Relaxed crystal structures

CsKSnBi (Pbcm), relaxed in r2SCAN+rVV10:
{"group": "Pbcm", "cell": {"a": 7.17, "b": 13.914, "c": 6.526}, "sites": [["Cs", "4d", 0.1089, 0.1646, 0.25], ["K", "4d", 0.3367, 0.4959, 0.25], ["Sn", "4c", 0.59, 0.25, 0], ["Bi", "4d", 0.1858, 0.894, 0.25]]}

K5Bi4 (C2/m), relaxed in r2SCAN+rVV10:
{"group": "C2/m", "cell": {"a": 12.477, "b": 5.545, "c": 11.557, "beta": 111.28}, "sites": [["K", "2a", 0, 0, 0], ["K", "4i", 0.0939, 0, 0.3871], ["K", "4i", 0.2459, 0, 0.8342], ["Bi", "4i", 0.3879, 0, 0.3921], ["Bi", "4i", 0.4539, 0, 0.1698]]}

CsBi2 (Fd-3m), relaxed in r2SCAN+rVV10:
{"group": "Fd-3m", "origin": 2, "cell": {"a": 9.688}, "sites": [["Cs", "8a", 0.125, 0.125, 0.125], ["Bi", "16d", 0.5, 0.5, 0.5]]}

K3Bi2 (C2/c), relaxed in r2SCAN+rVV10:
{"group": "C2/c", "cell": {"a": 9.307, "b": 9.661, "c": 9.323, "beta": 105.27}, "sites": [["K", "4e", 0, 0.1543, 0.25], ["K", "8f", 0.207, 0.4472, 0.9861], ["Bi", "8f", 0.1041, 0.2175, 0.6533]]}

CsK4Bi4 (C2/m), relaxed in r2SCAN+rVV10:
{"group": "C2/m", "cell": {"a": 12.306, "b": 5.684, "c": 12.075, "beta": 113.97}, "sites": [["Cs", "2a", 0, 0, 0], ["K", "4i", 0.0879, 0, 0.3915], ["K", "4i", 0.2525, 0, 0.8281], ["Bi", "4i", 0.3812, 0, 0.3945], ["Bi", "4i", 0.4403, 0, 0.18]]}

Cs4KBi4 (C2/m), relaxed in r2SCAN+rVV10:
{"group": "C2/m", "cell": {"a": 13.753, "b": 5.877, "c": 11.778, "beta": 110.24}, "sites": [["K", "2a", 0, 0, 0], ["Cs", "4i", 0.1097, 0, 0.3916], ["Cs", "4i", 0.2425, 0, 0.8351], ["Bi", "4i", 0.4031, 0, 0.3894], ["Bi", "4i", 0.4637, 0, 0.1705]]}

K2SnBi (Pbcm), relaxed in r2SCAN+rVV10:
{"group": "Pbcm", "cell": {"a": 6.767, "b": 13.329, "c": 6.454}, "sites": [["K", "4d", 0.1122, 0.1666, 0.25], ["K", "4d", 0.3404, 0.4907, 0.25], ["Sn", "4c", 0.5906, 0.25, 0], ["Bi", "4d", 0.159, 0.8951, 0.25]]}

CsK2 (P63/mmc), relaxed in r2SCAN+rVV10:
{"group": "P6_3/mmc", "cell": {"a": 9.114, "c": 14.96}, "sites": [["Cs", "4f", "1/3", "2/3", 0.0623], ["K", "2a", 0, 0, 0], ["K", "6h", 0.831, 0.662, 0.25]]}

CsK3 (P63/mmc), relaxed in r2SCAN+rVV10:
{"group": "P6_3/mmc", "cell": {"a": 9.912, "c": 8.024}, "sites": [["Cs", "2c", "1/3", "2/3", 0.25], ["K", "6h", 0.839, 0.678, 0.25]]}

Cs6K7 (P63/mmc), relaxed in r2SCAN+rVV10:
{"group": "P6_3/mmc", "cell": {"a": 9.201, "c": 33.461}, "sites": [["Cs", "2b", 0, 0, 0.25], ["Cs", "2c", "1/3", "2/3", 0.25], ["Cs", "4f", "1/3", "2/3", 0.523], ["Cs", "4f", "1/3", "2/3", 0.6775], ["K", "2a", 0, 0, 0], ["K", "12k", 0.1675, 0.335, 0.1131]]}

Cs3K (P63/mmc), relaxed in r2SCAN+rVV10:
{"group": "P6_3/mmc", "cell": {"a": 10.625, "c": 8.558}, "sites": [["Cs", "6h", 0.8291, 0.6582, 0.25], ["K", "2c", "1/3", "2/3", 0.25]]}
